Relaxed surfaces of RhSn (Pnma)

Miller indices refer to the conventional cell with roughly a = 5.8 Å, b = 3.9 Å, c = 6.7 Å. A slab's termination, or an adsorbate's site, needn't be the most stable one. Unless it was free, the lattice is the bulk crystal's, which may come from another functional.

A (001) slab (8 Rh and 8 Sn atoms), relaxed in r2SCAN:
16
Lattice="3.908 0 0 0 5.8185 0 0 0 26.3823" pbc="T T F"
Sn 0.977 1.283 7.418
Rh 2.931 2.873 8.081
Rh 2.931 5.756 8.41
Sn 0.977 4.158 9.317
Sn 2.931 1.663 10.441
Rh 0.977 0.053 11.334
Rh 0.977 2.954 11.733
Sn 2.931 4.587 12.619
Sn 0.977 1.232 13.763
Rh 2.931 2.865 14.649
Rh 2.931 5.766 15.048
Sn 0.977 4.155 15.942
Sn 2.931 1.66 17.065
Rh 0.977 0.062 17.972
Rh 0.977 2.946 18.301
Sn 2.931 4.536 18.965

A (011) slab (16 Rh and 16 Sn atoms), relaxed in r2SCAN:
32
Lattice="5.8185 0 0 0 7.6685 0 0 0 26.6966" pbc="T T F"
Sn 4.109 1.051 7.435
Sn 4.619 4.885 7.435
Rh 0.074 2.76 8.239
Rh 2.835 6.594 8.239
Rh 2.954 3.153 8.428
Rh 5.774 6.987 8.428
Sn 1.677 1.038 9.449
Sn 1.232 4.873 9.449
Sn 4.586 2.847 10.508
Sn 4.142 6.681 10.508
Rh 0.037 0.745 11.573
Rh 2.872 4.579 11.573
Rh 2.964 1.093 11.778
Rh 5.764 4.928 11.778
Sn 1.229 2.83 12.79
Sn 1.68 6.664 12.79
Sn 4.589 0.855 13.907
Sn 4.139 4.69 13.907
Rh 2.855 2.592 14.918
Rh 0.055 6.426 14.918
Rh 5.781 2.94 15.124
Rh 2.947 6.774 15.124
Sn 1.233 0.838 16.188
Sn 1.677 4.672 16.188
Sn 4.141 2.647 17.247
Sn 4.587 6.481 17.247
Rh 2.865 0.532 18.269
Rh 0.044 4.367 18.269
Rh 5.744 0.926 18.457
Rh 2.984 4.76 18.457
Sn 1.71 2.634 19.261
Sn 1.199 6.469 19.261

A (101) slab (12 Rh and 12 Sn atoms), relaxed in r2SCAN:
24
Lattice="3.908 0 0 0 8.7971 0 0 0 26.3482" pbc="T T F"
Sn 0.977 7.64 7.222
Rh 2.931 0.651 7.916
Sn 0.977 2.491 7.945
Rh 0.977 5.182 8.23
Rh 2.931 3.234 9.605
Sn 2.931 5.902 9.764
Rh 0.977 7.746 9.81
Sn 2.931 0.663 10.518
Sn 0.977 3.101 11.467
Rh 2.931 4.81 12.213
Rh 0.977 0.516 12.31
Sn 0.977 6.634 12.281
Rh 2.931 7.181 14.038
Sn 2.931 1.063 14.067
Rh 0.977 2.887 14.135
Sn 2.931 4.595 14.882
Sn 0.977 7.034 15.83
Rh 2.931 8.748 16.539
Sn 0.977 1.795 16.584
Rh 0.977 4.463 16.743
Rh 2.931 2.515 18.119
Sn 2.931 5.206 18.403
Rh 0.977 7.046 18.432
Sn 2.931 0.057 19.127

A (102) slab (16 Rh and 16 Sn atoms), relaxed in r2SCAN:
32
Lattice="3.908 0 0 0 13.3774 0 0 0 25.4218" pbc="T T F"
Rh 0.977 12.968 7.592
Sn 0.977 10.499 8.19
Rh 0.977 2.496 8.28
Sn 2.931 4.176 8.499
Sn 0.977 7.092 8.518
Sn 2.931 0.76 8.752
Rh 2.931 8.821 8.779
Rh 2.931 11.662 9.619
Rh 0.977 4.921 10.021
Sn 0.977 2.328 10.927
Rh 0.977 7.668 11.094
Sn 2.931 9.542 11.287
Sn 0.977 12.113 11.386
Rh 2.931 0.614 11.457
Sn 2.931 5.963 11.61
Rh 2.931 3.453 12.369
Rh 0.977 9.924 13.053
Sn 0.977 7.414 13.812
Sn 2.931 1.264 14.036
Rh 0.977 12.764 13.965
Sn 0.977 3.836 14.135
Rh 2.931 5.71 14.328
Sn 2.931 11.049 14.495
Rh 2.931 8.456 15.4
Rh 0.977 1.715 15.803
Rh 0.977 4.556 16.643
Sn 0.977 12.617 16.67
Sn 2.931 6.285 16.903
Sn 0.977 9.202 16.923
Rh 2.931 10.881 17.142
Sn 2.931 2.879 17.232
Rh 2.931 0.41 17.83
